Relaxed surfaces of Zr8C3N2 (C2/m)

Miller indices refer to the conventional cell with roughly a = 11.5 Å, b = 6.6 Å, c = 5.8 Å, beta = 109.9°. A slab's termination, or an adsorbate's site, needn't be the most stable one. Unless it was free, the lattice is the bulk crystal's, which may come from another functional.

A (20-1) slab with C2N4Zr12 beyond the crystal's formula (5 C, 6 N and 20 Zr atoms), relaxed in r2SCAN:
31
Lattice="6.5968 0 0 -3.2984 6.5854 0 0 0 24.5048" pbc="T T F"
N 0 0.041 7.523
N 3.298 0.051 7.502
Zr 1.644 1.559 7.689
Zr 4.953 1.559 7.689
Zr -1.649 5.104 7.715
Zr 1.649 5.104 7.715
Zr 3.298 0.042 9.849
Zr 0 0.071 9.938
C 1.652 1.663 9.931
C 4.945 1.663 9.931
Zr 3.298 3.227 9.932
Zr 0 3.273 9.931
Zr 1.595 1.703 12.169
Zr 5.002 1.703 12.169
N 0 3.289 12.242
C 0 0 12.252
N 3.298 3.296 12.262
Zr -1.703 4.882 12.335
Zr 1.703 4.882 12.335
Zr 3.298 3.312 14.574
Zr 0 3.358 14.573
C -1.647 4.922 14.574
C 1.647 4.922 14.574
Zr 3.298 6.514 14.567
Zr 0 6.544 14.656
Zr 1.649 1.481 16.79
Zr 4.948 1.481 16.79
Zr -1.655 5.027 16.815
Zr 1.655 5.027 16.815
N 0 6.534 17.002
N 3.298 6.544 16.981

A (20-1) slab with CN2Zr12 beyond the crystal's formula (7 C, 6 N and 28 Zr atoms), relaxed in r2SCAN:
41
Lattice="6.5968 0 0 -3.2984 6.5854 0 0 0 29.2585" pbc="T T F"
Zr 0 6.557 7.709
Zr 3.298 3.23 7.811
Zr 0 3.347 7.819
Zr 3.298 6.551 7.801
Zr 1.63 1.657 9.869
Zr 4.966 1.657 9.869
N 0 3.281 10.01
N 3.298 3.281 10.012
Zr -1.69 4.892 9.979
Zr 1.69 4.892 9.979
C 3.298 6.581 9.99
Zr 0 3.354 12.17
Zr 3.298 3.345 12.276
C -1.637 4.925 12.299
C 1.637 4.925 12.299
Zr 3.298 6.507 12.265
Zr 0 6.484 12.366
C 3.298 3.269 14.629
Zr -1.703 4.963 14.572
Zr 1.703 4.963 14.572
N 0 6.563 14.626
N 3.298 6.56 14.632
Zr 1.703 1.574 14.687
Zr 4.894 1.574 14.687
Zr 0 0.053 16.892
Zr 3.298 0.03 16.994
C 1.637 1.612 16.959
C 4.959 1.612 16.959
Zr 3.298 3.192 16.982
Zr 0 3.183 17.089
N 0 3.256 19.249
N 3.298 3.256 19.246
Zr 1.69 1.646 19.279
Zr 4.907 1.646 19.279
C 0 6.541 19.269
Zr -1.63 4.881 19.389
Zr 1.63 4.881 19.389
Zr 0 3.19 21.44
Zr 3.298 3.307 21.448
Zr 0 6.571 21.457
Zr 3.298 6.566 21.55

A (20-1) slab with N4Zr24 beyond the crystal's formula (12 C, 12 N and 56 Zr atoms), relaxed in r2SCAN:
80
Lattice="7.3652 0 0 -1.4566 11.7966 0 0 0 29.2585" pbc="T T F"
Zr 4.356 8.802 7.743
Zr 7.306 0.038 7.808
Zr 4.327 1.556 7.821
Zr 1.442 3.053 7.759
Zr 5.833 4.454 7.837
Zr 2.893 5.916 7.809
Zr -0.027 7.367 7.83
Zr 1.525 10.311 7.822
Zr -0.72 9.61 9.847
Zr 2.195 0.72 9.865
Zr 3.691 3.686 9.88
Zr 5.171 6.645 9.863
Zr 2.135 8.144 9.944
C 7.343 0.017 9.978
N 4.39 1.497 10.026
Zr 6.548 2.215 9.988
N 5.865 4.449 10.036
Zr 0.649 5.203 9.955
N -0.034 7.392 10.028
N 1.459 10.33 10.014
Zr 3.657 11.137 9.983
Zr 5.938 4.414 12.188
Zr 1.539 10.286 12.181
Zr 7.288 0.037 12.258
Zr 4.455 1.452 12.289
C 6.615 2.234 12.301
C 0.742 5.16 12.276
Zr 2.915 5.921 12.342
Zr 0.078 7.347 12.269
C 2.228 8.113 12.272
Zr 4.341 8.878 12.347
C 3.676 11.055 12.297
Zr 1.389 3.007 12.365
N 7.334 0.01 14.63
C 4.395 1.481 14.631
Zr 6.617 2.148 14.565
N 1.45 2.958 14.629
Zr 0.788 5.207 14.558
N 2.939 5.911 14.63
C -0.006 7.388 14.628
Zr 2.224 8.057 14.564
N 4.42 8.859 14.629
Zr 3.74 11.091 14.57
Zr 2.164 0.812 14.695
Zr 3.6 3.662 14.7
Zr 5.136 6.721 14.694
Zr -0.809 9.574 14.688
Zr 1.473 2.948 16.916
Zr 2.999 5.862 16.893
Zr -1.409 11.787 16.911
C 2.16 0.756 16.986
Zr 4.31 1.522 16.989
C 3.646 3.709 16.982
C 5.139 6.635 16.958
Zr -0.067 7.417 16.969
Zr 4.465 8.832 17
C -0.745 9.611 16.962
Zr 5.815 4.455 17.07
Zr 1.392 10.379 17.077
N 4.422 1.477 19.23
N 5.888 4.42 19.222
N -0.002 7.372 19.233
N 1.472 10.335 19.245
Zr 2.253 0.726 19.314
Zr 3.739 3.666 19.303
Zr 5.206 6.654 19.271
C 4.411 8.852 19.281
Zr -0.726 9.528 19.276
Zr 6.582 2.224 19.396
Zr 0.697 5.183 19.379
Zr 2.193 8.149 19.394
Zr 3.651 11.056 19.411
Zr 4.415 1.502 21.429
Zr 1.495 2.953 21.449
Zr 5.921 4.415 21.422
Zr 0.062 7.313 21.437
Zr 1.407 10.354 21.436
Zr 0.032 0.067 21.516
Zr 2.946 5.817 21.5
Zr 4.447 8.831 21.451

A (20-1) slab with N4Zr8 beyond the crystal's formula (12 C, 12 N and 40 Zr atoms), relaxed in r2SCAN:
64
Lattice="7.3652 0 0 -1.4566 11.7966 0 0 0 24.5048" pbc="T T F"
N 1.52 2.949 7.477
N 2.974 5.866 7.526
N 4.444 8.811 7.48
C 1.543 10.303 7.501
N 0.057 -0.001 7.56
Zr 3.748 10.903 7.633
Zr 2.186 0.669 7.684
Zr 6.822 2.129 7.678
Zr 3.601 3.714 7.671
Zr 0.89 5.097 7.693
Zr 5.053 6.676 7.669
Zr 2.33 8.141 7.66
Zr -0.698 9.685 7.682
Zr 1.514 2.921 9.824
Zr 4.496 8.826 9.829
C 2.24 0.717 9.924
C 3.701 3.676 9.915
Zr 5.881 4.433 9.928
Zr 3.014 5.861 9.922
C 5.168 6.633 9.904
C -0.7 9.58 9.913
Zr 1.477 10.325 9.93
Zr -1.39 11.768 9.947
Zr 4.356 1.524 9.961
Zr -0.067 7.394 9.955
Zr 2.234 0.664 12.183
Zr 3.756 3.714 12.168
N 5.895 4.423 12.236
C 2.947 5.899 12.243
Zr 5.184 6.566 12.16
N 0.007 7.371 12.25
Zr -0.651 9.608 12.178
C 0.007 -0.001 12.262
N 4.425 1.475 12.269
Zr 6.564 2.184 12.337
Zr 0.72 5.234 12.322
Zr 2.149 8.087 12.327
N 1.49 10.324 12.255
Zr 3.678 11.128 12.345
Zr 5.964 4.374 14.544
Zr 7.305 0.037 14.583
Zr 4.439 1.465 14.576
C 6.618 2.222 14.59
C 0.715 5.182 14.581
Zr 2.887 5.927 14.558
Zr 0.021 7.37 14.575
C 2.197 8.115 14.592
Zr 1.564 10.301 14.55
C 3.695 11.062 14.601
Zr 1.44 2.978 14.681
Zr 4.367 8.869 14.676
Zr 2.064 0.801 16.811
Zr 6.719 2.185 16.834
Zr 3.498 3.77 16.826
Zr 0.768 5.229 16.821
Zr 2.196 8.01 16.823
Zr -0.832 9.554 16.845
Zr 3.809 11.019 16.836
N 2.898 5.899 16.945
Zr 5.115 6.792 16.872
N 7.346 0.033 16.979
N 1.434 2.949 17.028
C -0.046 7.392 17.003
N 4.419 8.884 17.024

A (20-1) slab with CN2Zr4 beyond the crystal's formula (7 C, 6 N and 20 Zr atoms), relaxed in r2SCAN:
33
Lattice="6.5968 0 0 -3.2984 6.5854 0 0 0 24.5048" pbc="T T F"
N 3.298 0.019 7.451
C 0 3.359 7.501
N 0 0.052 7.556
Zr -1.556 5.062 7.605
Zr 1.556 5.062 7.605
Zr 1.565 1.627 7.665
Zr 5.032 1.627 7.665
Zr 3.298 0.082 9.8
Zr 0 0.06 9.932
C 1.643 1.665 9.898
C 4.954 1.665 9.898
Zr 0 3.277 9.914
Zr 3.298 3.21 9.98
Zr 1.595 1.696 12.171
Zr 5.002 1.696 12.171
N 0 3.298 12.242
C 0 0 12.252
N 3.298 3.287 12.263
Zr -1.704 4.89 12.334
Zr 1.704 4.89 12.334
Zr 0 3.375 14.525
Zr 3.298 3.308 14.591
C -1.655 4.92 14.607
C 1.655 4.92 14.607
Zr 3.298 6.526 14.573
Zr 0 6.504 14.705
Zr -1.733 4.958 16.839
Zr 1.733 4.958 16.839
Zr 1.742 1.524 16.9
Zr 4.854 1.524 16.9
N 3.298 6.533 16.949
C 3.298 3.226 17.003
N 0 6.567 17.054

A (20-1) slab with Zr8 beyond the crystal's formula (12 C, 8 N and 40 Zr atoms), relaxed in r2SCAN:
60
Lattice="6.5968 0 0 0 13.1707 0 0 0 24.5717" pbc="T T F"
C 1.643 8.218 7.583
C 4.954 8.218 7.583
Zr 3.298 0.046 7.695
Zr 0 6.698 7.672
Zr 3.298 6.66 7.738
Zr 0 0.052 7.792
Zr 3.298 3.153 7.793
Zr 0 3.301 7.829
Zr 0 9.759 7.762
Zr 3.298 9.787 7.758
Zr 1.633 1.661 9.912
Zr 4.964 1.661 9.912
Zr 1.676 8.242 9.943
Zr 4.921 8.242 9.943
Zr 1.61 11.488 9.95
Zr 4.986 11.488 9.95
N 0 3.3 10.018
N 3.298 3.282 10.014
Zr 1.709 4.864 9.989
Zr 4.888 4.864 9.989
C 3.298 6.575 9.973
N 0 9.861 9.972
N 3.298 9.863 9.971
C 0 13.163 9.97
Zr 0 3.356 12.188
Zr 3.298 9.951 12.156
Zr 3.298 3.353 12.314
C 1.627 4.926 12.299
C 4.97 4.926 12.299
Zr 3.298 6.49 12.295
Zr 0 9.949 12.276
C 1.671 11.514 12.272
C 4.925 11.514 12.272
Zr 0 13.086 12.258
Zr 0 6.488 12.416
Zr 3.298 13.083 12.384
C 3.298 3.276 14.602
Zr 1.688 4.952 14.622
Zr 4.909 4.952 14.622
N 0 6.576 14.601
N 3.298 6.578 14.599
Zr 1.622 8.197 14.629
Zr 4.975 8.197 14.629
C 0 9.865 14.599
Zr 1.589 11.575 14.582
Zr 5.007 11.575 14.582
N 3.298 13.139 14.554
N 0 13.157 14.558
Zr 1.666 1.608 14.66
Zr 4.931 1.608 14.66
Zr 3.298 13.138 16.743
Zr 0 0.116 16.779
Zr 3.298 3.217 16.779
Zr 0 6.652 16.813
Zr 3.298 6.68 16.81
Zr 0 9.779 16.833
Zr 0 3.222 16.876
Zr 3.298 9.741 16.899
C 1.655 8.221 16.988
C 4.941 8.221 16.988

A (20-1) slab with C2Zr4 beyond the crystal's formula (8 C, 4 N and 20 Zr atoms), relaxed in r2SCAN:
32
Lattice="6.5968 0 0 -3.2984 6.5854 0 0 0 24.5717" pbc="T T F"
C 1.663 1.659 7.588
C 4.934 1.659 7.588
Zr 0 0.108 7.714
Zr 3.298 0.121 7.658
Zr 0 3.23 7.746
Zr 3.298 3.193 7.738
C 0 -0.001 9.949
Zr 1.617 1.676 9.937
Zr 4.98 1.676 9.937
N 0 3.292 9.961
N 3.298 3.284 9.962
Zr -1.702 4.891 9.99
Zr 1.702 4.891 9.99
Zr 0 3.364 12.172
Zr 3.298 3.352 12.291
C -1.637 4.927 12.286
C 1.637 4.927 12.286
Zr 3.298 6.502 12.281
Zr 0 6.49 12.4
Zr 1.681 1.593 14.634
Zr 4.916 1.593 14.634
C 3.298 3.269 14.623
Zr -1.702 4.963 14.582
Zr 1.702 4.963 14.582
N 0 6.562 14.61
N 3.298 6.57 14.61
Zr 3.298 0.039 16.826
Zr 0 0.075 16.833
Zr 0 3.147 16.914
Zr 3.298 3.161 16.858
C 1.636 1.61 16.983
C 4.961 1.61 16.983

A (221) slab (12 C, 8 N and 32 Zr atoms), relaxed in RPBE:
52
Lattice="6.6398 0 0 0.0779 13.318 0 0 0 22.1752" pbc="T T F"
C 5.004 1.645 7.547
C 5.012 4.991 7.522
N 1.724 5.051 7.509
C 5.077 11.66 7.496
Zr 3.353 6.477 7.578
N 1.759 11.651 7.552
Zr 3.436 3.349 7.713
Zr 6.616 3.347 7.668
Zr 0.055 6.533 7.68
Zr 3.401 10.138 7.711
Zr 0.12 10.156 7.658
Zr 3.492 13.261 7.688
Zr 6.665 13.268 7.707
Zr 5.026 1.758 9.942
C 0.05 3.333 9.922
N 3.378 3.339 9.927
Zr 1.676 4.957 9.87
Zr 5.064 4.967 9.902
C 0.068 6.659 9.894
Zr 1.706 8.361 9.941
C 0.093 10 9.921
N 3.412 9.982 9.918
Zr 5.07 11.579 9.87
Zr 1.72 1.798 9.965
Zr 5.123 8.379 9.982
Zr 1.766 11.571 9.962
N 5.028 1.664 12.248
Zr 0.046 3.205 12.211
Zr 3.38 3.245 12.234
Zr 0.078 6.75 12.214
Zr 3.362 9.942 12.193
Zr 0.139 9.96 12.235
Zr 0.091 0.046 12.306
Zr 3.342 0.037 12.274
C 1.716 1.671 12.253
Zr 3.414 6.742 12.305
C 1.751 8.321 12.254
N 5.072 8.339 12.257
C 1.776 11.662 12.282
Zr 1.79 1.656 14.508
Zr 4.971 1.654 14.462
Zr 1.819 5.053 14.469
Zr 4.993 5.06 14.487
Zr 1.725 8.166 14.518
Zr 5.083 8.184 14.464
Zr 1.79 11.788 14.495
C 3.403 3.358 14.628
N 0.085 6.67 14.623
Zr 5.131 11.844 14.597
C 3.394 0.012 14.653
C 3.407 6.661 14.679
N 0.12 13.27 14.666

A (221) slab with H added as an adsorbate (12 C, 1 H, 8 N and 32 Zr atoms), relaxed in RPBE with the first 26 atoms held:
53
Lattice="6.6398 0 0 0.0779 13.318 0 0 0 22.1752" pbc="T T F"
C 5.077 11.66 6.246
C 5.004 1.645 6.297
C 5.012 4.991 6.272
N 1.724 5.051 6.259
Zr 3.353 6.477 6.328
N 1.759 11.651 6.302
Zr 6.616 3.347 6.418
Zr 0.055 6.533 6.43
Zr 0.12 10.156 6.408
Zr 3.492 13.261 6.438
Zr 3.436 3.349 6.463
Zr 3.401 10.138 6.461
Zr 6.665 13.268 6.457
Zr 1.676 4.957 8.62
C 0.068 6.659 8.644
Zr 5.07 11.579 8.62
Zr 1.72 1.798 8.715
Zr 5.026 1.758 8.692
C 0.05 3.333 8.672
N 3.378 3.339 8.677
Zr 5.064 4.967 8.652
Zr 1.706 8.361 8.691
Zr 5.123 8.379 8.732
C 0.093 10 8.671
N 3.412 9.982 8.668
Zr 1.766 11.571 8.712
Zr 3.368 9.945 10.927
Zr 3.342 0.037 11.024
C 1.716 1.67 11.005
N 5.028 1.663 11.002
Zr 0.045 3.206 10.963
Zr 3.379 3.247 10.989
Zr 0.077 6.755 10.963
C 1.752 8.324 10.997
N 5.069 8.335 10.997
Zr 0.135 9.959 10.977
C 1.775 11.657 11.028
Zr 0.091 0.042 11.055
Zr 3.413 6.747 11.061
Zr 4.967 1.641 13.218
Zr 1.819 5.067 13.227
Zr 4.991 5.074 13.245
Zr 5.093 8.192 13.218
H 3.408 9.947 13.234
Zr 1.79 1.644 13.26
Zr 1.712 8.171 13.267
Zr 1.776 11.784 13.25
Zr 5.148 11.831 13.328
C 3.405 3.358 13.382
N 0.085 6.676 13.382
C 3.404 6.675 13.438
N 0.126 13.27 13.416
C 3.47 13.313 13.405

A (221) slab with H added as an adsorbate (12 C, 1 H, 8 N and 32 Zr atoms), relaxed in RPBE with the first 26 atoms held:
53
Lattice="6.6398 0 0 0.0779 13.318 0 0 0 22.1752" pbc="T T F"
C 5.077 11.66 6.246
C 5.004 1.645 6.297
C 5.012 4.991 6.272
N 1.724 5.051 6.259
Zr 3.353 6.477 6.328
N 1.759 11.651 6.302
Zr 6.616 3.347 6.418
Zr 0.055 6.533 6.43
Zr 0.12 10.156 6.408
Zr 3.492 13.261 6.438
Zr 3.436 3.349 6.463
Zr 3.401 10.138 6.461
Zr 6.665 13.268 6.457
Zr 1.676 4.957 8.62
C 0.068 6.659 8.644
Zr 5.07 11.579 8.62
Zr 1.72 1.798 8.715
Zr 5.026 1.758 8.692
C 0.05 3.333 8.672
N 3.378 3.339 8.677
Zr 5.064 4.967 8.652
Zr 1.706 8.361 8.691
Zr 5.123 8.379 8.732
C 0.093 10 8.671
N 3.412 9.982 8.668
Zr 1.766 11.571 8.712
Zr 3.359 9.945 10.939
Zr 3.336 0.036 11.021
C 1.717 1.669 11.005
N 5.03 1.651 11.01
Zr 0.047 3.201 10.967
Zr 3.383 3.247 10.991
Zr 0.081 6.758 10.97
C 1.751 8.322 10.996
N 5.071 8.33 11.019
Zr 0.138 9.961 10.979
C 1.773 11.664 11.026
Zr 0.094 0.045 11.054
Zr 3.414 6.75 11.065
Zr 4.971 1.625 13.219
Zr 1.833 5.058 13.222
Zr 1.778 11.785 13.232
Zr 1.799 1.647 13.261
Zr 4.992 5.077 13.254
Zr 1.718 8.167 13.259
Zr 5.078 8.293 13.263
C 3.414 3.356 13.393
N 0.086 6.698 13.362
C 3.416 6.691 13.428
Zr 5.123 11.74 13.399
N 0.117 13.232 13.402
C 3.474 13.296 13.398
H 5.066 9.981 14.561

A (221) slab with H added as an adsorbate (12 C, 1 H, 8 N and 32 Zr atoms), relaxed in RPBE with the first 26 atoms held:
53
Lattice="6.6398 0 0 0.0779 13.318 0 0 0 22.1752" pbc="T T F"
C 5.077 11.66 6.246
C 5.004 1.645 6.297
C 5.012 4.991 6.272
N 1.724 5.051 6.259
Zr 3.353 6.477 6.328
N 1.759 11.651 6.302
Zr 6.616 3.347 6.418
Zr 0.055 6.533 6.43
Zr 0.12 10.156 6.408
Zr 3.492 13.261 6.438
Zr 3.436 3.349 6.463
Zr 3.401 10.138 6.461
Zr 6.665 13.268 6.457
Zr 1.676 4.957 8.62
C 0.068 6.659 8.644
Zr 5.07 11.579 8.62
Zr 1.72 1.798 8.715
Zr 5.026 1.758 8.692
C 0.05 3.333 8.672
N 3.378 3.339 8.677
Zr 5.064 4.967 8.652
Zr 1.706 8.361 8.691
Zr 5.123 8.379 8.732
C 0.093 10 8.671
N 3.412 9.982 8.668
Zr 1.766 11.571 8.712
Zr 3.364 9.945 10.936
Zr 0.091 0.029 11.025
Zr 3.338 0.024 11.012
N 5.028 1.647 10.995
C 1.718 1.659 10.998
Zr 0.046 3.205 10.968
Zr 3.382 3.233 11.011
Zr 0.078 6.765 10.958
C 1.753 8.329 10.993
N 5.072 8.345 10.996
Zr 0.138 9.967 10.974
C 1.777 11.654 11.022
Zr 3.414 6.74 11.053
Zr 1.747 1.6 13.235
Zr 5.008 1.587 13.188
Zr 1.796 5.103 13.188
Zr 5.014 5.115 13.2
Zr 5.086 8.208 13.204
Zr 1.781 11.766 13.237
Zr 1.727 8.188 13.257
Zr 5.125 11.804 13.321
C 3.394 3.375 13.45
N 0.087 6.682 13.378
C 3.406 6.687 13.415
N 0.116 13.276 13.392
C 3.467 13.305 13.382
H 3.491 2.907 14.484

A (221) slab with OH added as an adsorbate (12 C, 1 H, 8 N, 1 O and 32 Zr atoms), relaxed in RPBE with the first 26 atoms held:
54
Lattice="6.6398 0 0 0.0779 13.318 0 0 0 22.1752" pbc="T T F"
C 5.077 11.66 6.246
C 5.004 1.645 6.297
C 5.012 4.991 6.272
N 1.724 5.051 6.259
Zr 3.353 6.477 6.328
N 1.759 11.651 6.302
Zr 6.616 3.347 6.418
Zr 0.055 6.533 6.43
Zr 0.12 10.156 6.408
Zr 3.492 13.261 6.438
Zr 3.436 3.349 6.463
Zr 3.401 10.138 6.461
Zr 6.665 13.268 6.457
Zr 1.676 4.957 8.62
C 0.068 6.659 8.644
Zr 5.07 11.579 8.62
Zr 1.72 1.798 8.715
Zr 5.026 1.758 8.692
C 0.05 3.333 8.672
N 3.378 3.339 8.677
Zr 5.064 4.967 8.652
Zr 1.706 8.361 8.691
Zr 5.123 8.379 8.732
C 0.093 10 8.671
N 3.412 9.982 8.668
Zr 1.766 11.571 8.712
Zr 3.36 9.941 10.945
Zr 3.339 0.036 11.017
N 5.03 1.65 11.01
C 1.719 1.667 11.003
Zr 0.05 3.202 10.966
Zr 3.383 3.246 10.989
Zr 0.075 6.756 10.97
C 1.752 8.319 10.995
N 5.07 8.33 11.027
Zr 0.135 9.959 10.989
C 1.776 11.666 11.023
Zr 0.094 0.047 11.052
Zr 3.418 6.744 11.061
Zr 4.976 1.628 13.215
Zr 1.837 5.046 13.223
Zr 1.714 8.151 13.24
Zr 1.775 11.797 13.211
Zr 1.801 1.651 13.259
Zr 4.997 5.075 13.257
Zr 5.076 8.286 13.286
C 3.412 3.356 13.394
N 0.069 6.686 13.355
C 3.424 6.685 13.422
N 0.104 13.24 13.397
C 3.484 13.297 13.391
Zr 5.127 11.742 13.455
O 5.13 9.985 14.814
H 4.336 9.947 15.378

A (221) slab with OH added as an adsorbate (12 C, 1 H, 8 N, 1 O and 32 Zr atoms), relaxed in RPBE with the first 26 atoms held:
54
Lattice="6.6398 0 0 0.0779 13.318 0 0 0 22.1752" pbc="T T F"
C 5.077 11.66 6.246
C 5.004 1.645 6.297
C 5.012 4.991 6.272
N 1.724 5.051 6.259
Zr 3.353 6.477 6.328
N 1.759 11.651 6.302
Zr 6.616 3.347 6.418
Zr 0.055 6.533 6.43
Zr 0.12 10.156 6.408
Zr 3.492 13.261 6.438
Zr 3.436 3.349 6.463
Zr 3.401 10.138 6.461
Zr 6.665 13.268 6.457
Zr 1.676 4.957 8.62
C 0.068 6.659 8.644
Zr 5.07 11.579 8.62
Zr 1.72 1.798 8.715
Zr 5.026 1.758 8.692
C 0.05 3.333 8.672
N 3.378 3.339 8.677
Zr 5.064 4.967 8.652
Zr 1.706 8.361 8.691
Zr 5.123 8.379 8.732
C 0.093 10 8.671
N 3.412 9.982 8.668
Zr 1.766 11.571 8.712
Zr 3.381 9.947 10.866
Zr 3.346 0.027 11.031
C 1.718 1.665 11.008
N 5.03 1.656 11.002
Zr 0.045 3.204 10.965
Zr 3.38 3.245 10.988
Zr 0.081 6.765 10.968
C 1.757 8.335 11.007
N 5.072 8.331 11.003
Zr 0.132 9.964 10.991
C 1.778 11.652 11.041
Zr 0.098 0.038 11.065
Zr 3.412 6.755 11.066
Zr 4.968 1.645 13.216
Zr 1.82 5.068 13.222
Zr 4.991 5.073 13.231
Zr 5.071 8.211 13.237
Zr 1.792 1.647 13.26
Zr 1.732 8.191 13.286
Zr 1.807 11.768 13.272
C 3.393 0.005 13.408
C 3.402 3.361 13.379
N 0.077 6.71 13.365
C 3.403 6.676 13.436
Zr 5.125 11.818 13.355
N 0.13 13.243 13.411
O 3.332 10.002 14.175
H 3.328 9.979 15.15

A (221) slab with OH added as an adsorbate (12 C, 1 H, 8 N, 1 O and 32 Zr atoms), relaxed in RPBE with the first 26 atoms held:
54
Lattice="6.6398 0 0 0.0779 13.318 0 0 0 22.1752" pbc="T T F"
C 5.077 11.66 6.246
C 5.004 1.645 6.297
C 5.012 4.991 6.272
N 1.724 5.051 6.259
Zr 3.353 6.477 6.328
N 1.759 11.651 6.302
Zr 6.616 3.347 6.418
Zr 0.055 6.533 6.43
Zr 0.12 10.156 6.408
Zr 3.492 13.261 6.438
Zr 3.436 3.349 6.463
Zr 3.401 10.138 6.461
Zr 6.665 13.268 6.457
Zr 1.676 4.957 8.62
C 0.068 6.659 8.644
Zr 5.07 11.579 8.62
Zr 1.72 1.798 8.715
Zr 5.026 1.758 8.692
C 0.05 3.333 8.672
N 3.378 3.339 8.677
Zr 5.064 4.967 8.652
Zr 1.706 8.361 8.691
Zr 5.123 8.379 8.732
C 0.093 10 8.671
N 3.412 9.982 8.668
Zr 1.766 11.571 8.712
Zr 3.362 9.949 10.95
Zr 0.12 9.972 10.922
Zr 3.336 0.034 11.032
C 1.714 1.666 11.01
N 5.027 1.659 11.006
Zr 0.045 3.205 10.966
Zr 3.379 3.247 10.99
Zr 0.083 6.763 10.967
C 1.747 8.335 11.006
N 5.071 8.336 11.006
C 1.775 11.658 11.038
Zr 0.085 0.037 11.065
Zr 3.413 6.761 11.068
Zr 4.962 1.633 13.219
Zr 1.828 5.083 13.23
Zr 4.989 5.086 13.244
Zr 5.11 8.231 13.235
Zr 1.793 1.64 13.264
Zr 1.711 8.212 13.285
Zr 1.77 11.761 13.269
C 3.405 3.369 13.383
N 0.089 6.687 13.378
C 3.415 6.713 13.417
Zr 5.155 11.809 13.363
N 0.121 13.278 13.424
C 3.466 13.297 13.398
O 0.184 9.974 14.305
H 0.197 9.955 15.28

A (20-1) slab (6 C, 4 N and 16 Zr atoms), relaxed in RPBE with the first 13 atoms held:
26
Lattice="6.6375 0 0 -3.3188 6.6224 0 0 0 22.2403" pbc="T T F"
N 3.319 0.001 6.221
N 0 0.042 6.297
C 0 3.369 6.254
Zr 1.574 1.625 6.424
Zr 5.064 1.625 6.424
Zr -1.564 5.075 6.387
Zr 1.564 5.075 6.387
Zr 3.319 0.096 8.581
Zr 0 0.073 8.684
C 1.664 1.665 8.678
C 4.973 1.665 8.678
Zr 0 3.257 8.671
Zr 3.319 3.234 8.775
Zr 1.602 1.705 10.973
Zr 5.036 1.705 10.973
N 0 3.329 10.998
N 3.319 3.314 11.023
Zr -1.694 4.942 11.046
Zr 1.694 4.942 11.046
C -3.319 6.621 11.02
Zr 0 3.415 13.232
Zr 3.319 3.391 13.241
Zr 0 6.497 13.33
Zr 3.319 6.524 13.266
C -1.646 4.962 13.412
C 1.646 4.962 13.412

A (20-1) slab (6 C, 4 N and 16 Zr atoms), relaxed in RPBE with the first 13 atoms held:
26
Lattice="6.6375 0 0 -3.3188 6.6224 0 0 0 22.2403" pbc="T T F"
C -1.647 4.95 6.285
C 1.647 4.95 6.285
Zr 0 6.485 6.377
Zr 3.319 6.518 6.444
Zr 0 3.4 6.473
Zr 3.319 3.373 6.461
Zr -1.716 4.922 8.635
Zr 1.716 4.922 8.635
C 0 0 8.705
N 0 3.317 8.71
N 3.319 3.305 8.7
Zr 1.603 1.701 8.775
Zr 5.035 1.701 8.775
Zr 0 0.065 11.024
Zr 3.319 3.215 10.969
Zr 0 3.271 11.044
C 1.656 1.663 11.066
C 4.981 1.663 11.066
Zr 3.319 0.079 11.154
Zr 1.571 1.619 13.307
Zr 5.067 1.619 13.307
Zr -1.564 5.069 13.344
Zr 1.564 5.069 13.344
N 0 0.034 13.428
C 0 3.363 13.475
N 0 6.617 13.514

A (20-1) slab with H added as an adsorbate (6 C, 1 H, 4 N and 16 Zr atoms), relaxed in RPBE with the first 13 atoms held:
27
Lattice="6.6375 0 0 -3.3188 6.6224 0 0 0 22.2403" pbc="T T F"
N 3.319 0.001 6.221
N 0 0.042 6.297
C 0 3.369 6.254
Zr 1.574 1.625 6.424
Zr 5.064 1.625 6.424
Zr -1.564 5.075 6.387
Zr 1.564 5.075 6.387
Zr 3.319 0.096 8.581
Zr 0 0.073 8.684
C 1.664 1.665 8.678
C 4.973 1.665 8.678
Zr 0 3.257 8.671
Zr 3.319 3.234 8.775
Zr 1.607 1.699 10.963
Zr 5.036 1.702 10.967
N 0.002 3.327 10.999
N 3.317 3.32 11.018
Zr -1.694 4.937 11.047
Zr 1.694 4.943 11.049
C -3.318 6.62 11.021
Zr -0.01 3.42 13.243
Zr 3.33 3.384 13.248
H 1.638 1.689 13.288
Zr 0.014 6.493 13.314
Zr 3.308 6.512 13.277
C 1.653 4.947 13.427
C -1.649 4.966 13.42

A (20-1) slab with H added as an adsorbate (6 C, 1 H, 4 N and 16 Zr atoms), relaxed in RPBE with the first 13 atoms held:
27
Lattice="6.6375 0 0 -3.3188 6.6224 0 0 0 22.2403" pbc="T T F"
C -1.647 4.95 6.285
C 1.647 4.95 6.285
Zr 0 6.485 6.377
Zr 3.319 6.518 6.444
Zr 0 3.4 6.473
Zr 3.319 3.373 6.461
Zr -1.716 4.922 8.635
Zr 1.716 4.922 8.635
C 0 0 8.705
N 0 3.317 8.71
N 3.319 3.305 8.7
Zr 1.603 1.701 8.775
Zr 5.035 1.701 8.775
Zr 0 0.069 11.018
Zr 3.319 3.23 10.972
Zr 0 3.278 11.03
Zr 3.319 0.07 11.131
C 1.657 1.663 11.061
C 4.981 1.663 11.061
Zr 1.563 1.608 13.297
Zr 5.074 1.607 13.297
H 3.319 3.276 13.273
Zr -1.558 5.075 13.333
Zr 1.558 5.075 13.332
N 0 0.028 13.439
N 3.319 0.012 13.497
C 0 3.363 13.488

A (20-1) slab with H added as an adsorbate (6 C, 1 H, 4 N and 16 Zr atoms), relaxed in RPBE with the first 13 atoms held:
27
Lattice="6.6375 0 0 -3.3188 6.6224 0 0 0 22.2403" pbc="T T F"
N 3.319 0.001 6.221
N 0 0.042 6.297
C 0 3.369 6.254
Zr 1.574 1.625 6.424
Zr 5.064 1.625 6.424
Zr -1.564 5.075 6.387
Zr 1.564 5.075 6.387
Zr 3.319 0.096 8.581
Zr 0 0.073 8.684
C 1.664 1.665 8.678
C 4.973 1.665 8.678
Zr 0 3.257 8.671
Zr 3.319 3.234 8.775
Zr 1.608 1.703 10.967
Zr 5.03 1.703 10.967
N 0 3.318 11.013
N 3.319 3.322 11.036
C 3.319 6.617 11.024
Zr -1.692 4.942 11.06
Zr 1.692 4.942 11.06
Zr 3.319 3.4 13.244
Zr 0 3.342 13.284
Zr 3.319 6.576 13.301
C -1.651 4.952 13.417
C 1.651 4.952 13.417
Zr 0 6.46 13.351
H 0 1.668 14.548
